Relaxed structures from a DFT study of a free-standing 1.74 nm thick (110) film of Ag (Fm-3m); 12 atomic layers

They can include metastable forms, forms that only their symmetry keeps from distorting, and reference structures, such as a clean host or a free molecule. Many lattices were held, and may come from another functional.

A film (12 Ag atoms), relaxed in PBEsol:
12
Lattice="2.9027 0 0 0 4.1051 0 0 0 31" pbc="T T F"
Ag 1.451 2.053 7.796
Ag 0 0 9.066
Ag 1.451 2.053 10.558
Ag 0 0 11.947
Ag 1.451 2.053 13.376
Ag 0 0 14.793
Ag 1.451 2.053 16.207
Ag 0 0 17.624
Ag 1.451 2.053 19.053
Ag 0 0 20.442
Ag 1.451 2.053 21.934
Ag 0 0 23.204

A film (12 Ag atoms), relaxed in r2SCAN:
12
Lattice="2.9027 0 0 0 4.1051 0 0 0 31" pbc="T T F"
Ag 1.451 2.053 7.574
Ag 0 0 8.899
Ag 1.451 2.053 10.413
Ag 0 0 11.847
Ag 1.451 2.053 13.317
Ag 0 0 14.767
Ag 1.451 2.053 16.233
Ag 0 0 17.683
Ag 1.451 2.053 19.153
Ag 0 0 20.587
Ag 1.451 2.053 22.101
Ag 0 0 23.426
